Relaxed crystal structures

BaAgBi3 (I4mm), relaxed in r2SCAN:
{"group": "I4mm", "cell": {"a": 5.688, "c": 10.419}, "sites": [["Ba", "2a", 0, 0, 0], ["Ag", "2a", 0, 0, 0.6593], ["Bi", "2a", 0, 0, 0.3751], ["Bi", "4b", 0, 0.5, 0.2466]]}

AgBi2 (R3m), relaxed in r2SCAN:
{"group": "R3m", "cell": {"a": 4.447, "c": 15.731}, "sites": [["Ag", "3a", 0, 0, 0], ["Bi", "3a", 0, 0, 0.2246], ["Bi", "3a", 0, 0, 0.436]]}

NaAgBi (P63/mmc), relaxed in r2SCAN:
{"group": "P6_3/mmc", "cell": {"a": 5.037, "c": 6.625}, "sites": [["Na", "2a", 0, 0, 0], ["Ag", "2c", "1/3", "2/3", 0.25], ["Bi", "2d", "1/3", "2/3", 0.75]]}

LiAgBi (P63/mmc), relaxed in r2SCAN:
{"group": "P6_3/mmc", "cell": {"a": 4.923, "c": 6.341}, "sites": [["Li", "2a", 0, 0, 0], ["Ag", "2c", "1/3", "2/3", 0.25], ["Bi", "2d", "1/3", "2/3", 0.75]]}

LiAgBi (P-6m2), relaxed in PBEsol:
{"group": "P-6m2", "cell": {"a": 4.819, "c": 3.336}, "sites": [["Li", "1a", 0, 0, 0], ["Ag", "1d", "1/3", "2/3", 0.5], ["Bi", "1f", "2/3", "1/3", 0.5]]}

Na2AgBi2 (Amm2), relaxed in r2SCAN:
{"group": "Amm2", "cell": {"a": 3.358, "b": 4.93, "c": 15.954}, "sites": [["Bi", "2a", 0, 0, 0], ["Bi", "2a", 0, 0, 0.2197], ["Ag", "2a", 0, 0, 0.4045], ["Na", "2b", 0.5, 0, 0.6012], ["Na", "2b", 0.5, 0, 0.8171]]}

AgTl2Bi2 (Amm2), relaxed in r2SCAN:
{"group": "Amm2", "cell": {"a": 3.422, "b": 5.008, "c": 16.975}, "sites": [["Bi", "2a", 0, 0, 0], ["Bi", "2a", 0, 0, 0.227], ["Ag", "2a", 0, 0, 0.4052], ["Tl", "2b", 0.5, 0, 0.6099], ["Tl", "2b", 0.5, 0, 0.8243]]}

AgTl3Bi (Amm2), relaxed in r2SCAN:
{"group": "Amm2", "cell": {"a": 3.554, "b": 4.865, "c": 16.381}, "sites": [["Tl", "2a", 0, 0, 0], ["Bi", "2a", 0, 0, 0.2109], ["Ag", "2a", 0, 0, 0.3964], ["Tl", "2b", 0.5, 0, 0.5987], ["Tl", "2b", 0.5, 0, 0.8193]]}

Tl3Bi (R-3m), relaxed in r2SCAN:
{"group": "R-3m", "cell": {"a": 3.535, "c": 34.288}, "sites": [["Bi", "3a", 0, 0, 0], ["Tl", "3b", 0, 0, 0.5], ["Tl", "6c", 0, 0, 0.2513]]}

AgBiTe3 (R3m), relaxed in PBEsol:
{"group": "R3m", "cell": {"a": 4.223, "c": 30.26}, "sites": [["Te", "3a", 0, 0, 0], ["Bi", "3a", 0, 0, 0.7307], ["Te", "3a", 0, 0, 0.4608], ["Te", "3a", 0, 0, 0.205], ["Ag", "3a", 0, 0, 0.9116]]}

KAgBi3 (I4mm), relaxed in r2SCAN:
{"group": "I4mm", "cell": {"a": 5.512, "c": 11.054}, "sites": [["K", "2a", 0, 0, 0], ["Ag", "2a", 0, 0, 0.6563], ["Bi", "2a", 0, 0, 0.3881], ["Bi", "4b", 0, 0.5, 0.2483]]}

RbAgBi3 (I4mm), relaxed in r2SCAN:
{"group": "I4mm", "cell": {"a": 5.516, "c": 11.266}, "sites": [["Rb", "2a", 0, 0, 0], ["Ag", "2a", 0, 0, 0.6542], ["Bi", "2a", 0, 0, 0.3863], ["Bi", "4b", 0, 0.5, 0.2479]]}

CsAgBi3 (I4mm), relaxed in r2SCAN:
{"group": "I4mm", "cell": {"a": 5.533, "c": 11.601}, "sites": [["Cs", "2a", 0, 0, 0], ["Ag", "2a", 0, 0, 0.6566], ["Bi", "2a", 0, 0, 0.381], ["Bi", "4b", 0, 0.5, 0.2472]]}
